Relaxed surfaces of Zr3AsO (Cmcm)

Miller indices refer to the conventional cell with roughly a = 3.6 Å, b = 10.8 Å, c = 8.7 Å. A slab's termination, or an adsorbate's site, needn't be the most stable one. Unless it was free, the lattice is the bulk crystal's, which may come from another functional.

A (130) slab (8 As, 8 O and 24 Zr atoms), relaxed in RPBE:
40
Lattice="7.7603 0 0 0 8.5308 0 0 0 23.9803" pbc="T T F"
As 2.093 6.398 7.408
Zr 7.546 4.788 7.941
Zr 4.828 6.398 7.933
Zr 7.546 8.008 7.941
O 5.208 0.019 8.108
O 5.208 4.247 8.108
As 0.689 2.133 8.174
Zr 2.956 0.49 8.494
Zr 2.956 3.775 8.494
Zr 5.693 2.133 8.64
As 7.282 6.398 10.045
Zr 2.286 6.398 10.248
Zr 5.098 4.725 10.503
Zr 5.098 8.071 10.503
O 2.748 0.003 10.744
O 2.748 4.262 10.744
Zr 0.462 0.509 10.843
Zr 0.462 3.757 10.843
Zr 3.294 2.133 11.251
As 6.047 2.133 11.308
As 4.758 6.398 12.673
Zr 7.512 6.398 12.73
Zr 2.583 4.774 13.137
Zr 2.583 8.022 13.137
O 0.298 4.269 13.236
O 0.298 8.527 13.236
Zr 5.707 0.46 13.477
Zr 5.707 3.805 13.477
Zr 0.76 2.133 13.732
As 3.523 2.133 13.936
Zr 5.113 6.398 15.341
Zr 0.089 4.755 15.486
Zr 0.089 8.041 15.486
As 2.356 6.398 15.806
O 5.598 4.284 15.872
O 5.598 8.512 15.872
Zr 3.26 0.523 16.039
Zr 5.977 2.133 16.047
Zr 3.26 3.743 16.039
As 0.952 2.133 16.573

A (130) slab with H added as an adsorbate (8 As, 1 H, 8 O and 24 Zr atoms), relaxed in RPBE with the first 20 atoms held:
41
Lattice="7.7603 0 0 0 8.5308 0 0 0 23.9803" pbc="T T F"
As 2.093 6.398 6.158
Zr 7.546 4.788 6.691
Zr 4.828 6.398 6.683
Zr 7.546 8.008 6.691
O 5.208 0.019 6.858
As 0.689 2.133 6.924
O 5.208 4.247 6.858
Zr 2.956 0.49 7.244
Zr 2.956 3.775 7.244
Zr 5.693 2.133 7.39
As 7.282 6.398 8.795
Zr 2.286 6.398 8.998
Zr 5.098 4.725 9.253
Zr 5.098 8.071 9.253
O 2.748 0.003 9.494
O 2.748 4.262 9.494
Zr 0.462 0.509 9.593
Zr 0.462 3.757 9.593
Zr 3.294 2.133 10.001
As 6.047 2.133 10.058
As 4.752 6.398 11.418
Zr 7.51 6.398 11.485
Zr 2.577 4.77 11.893
Zr 2.577 8.027 11.893
O 0.3 4.269 11.978
O 0.3 8.527 11.978
Zr 5.697 0.467 12.235
Zr 5.697 3.798 12.235
Zr 0.748 2.133 12.461
As 3.508 2.133 12.688
Zr 5.096 6.398 14.082
Zr 0.073 4.757 14.242
Zr 0.073 8.039 14.242
As 2.337 6.398 14.52
O 5.588 4.296 14.615
O 5.588 8.5 14.615
Zr 3.242 0.507 14.801
Zr 5.955 2.133 14.793
Zr 3.242 3.759 14.801
As 0.9 2.133 15.308
H 4.099 2.133 15.835

A (130) slab with H added as an adsorbate (8 As, 1 H, 8 O and 24 Zr atoms), relaxed in RPBE with the first 20 atoms held:
41
Lattice="7.7603 0 0 0 8.5308 0 0 0 23.9803" pbc="T T F"
As 2.093 6.398 6.158
Zr 7.546 4.788 6.691
Zr 4.828 6.398 6.683
Zr 7.546 8.008 6.691
O 5.208 0.019 6.858
As 0.689 2.133 6.924
O 5.208 4.247 6.858
Zr 2.956 0.49 7.244
Zr 2.956 3.775 7.244
Zr 5.693 2.133 7.39
As 7.282 6.398 8.795
Zr 2.286 6.398 8.998
Zr 5.098 4.725 9.253
Zr 5.098 8.071 9.253
O 2.748 0.003 9.494
O 2.748 4.262 9.494
Zr 0.462 0.509 9.593
Zr 0.462 3.757 9.593
Zr 3.294 2.133 10.001
As 6.047 2.133 10.058
As 4.768 6.398 11.441
Zr 7.52 6.398 11.494
Zr 2.581 4.775 11.889
Zr 2.581 8.021 11.889
O 0.298 4.267 12.003
O 0.298 8.529 12.003
Zr 5.713 0.464 12.227
Zr 5.713 3.801 12.227
Zr 0.757 2.133 12.459
As 3.523 2.133 12.672
Zr 5.149 6.398 14.12
Zr 0.13 4.789 14.25
Zr 0.13 8.007 14.25
O 5.582 0.031 14.565
O 5.582 4.234 14.565
As 2.413 6.398 14.582
Zr 3.258 0.521 14.775
Zr 6.015 2.133 14.799
Zr 3.258 3.744 14.775
As 0.97 2.133 15.32
H 6.994 6.398 15.256
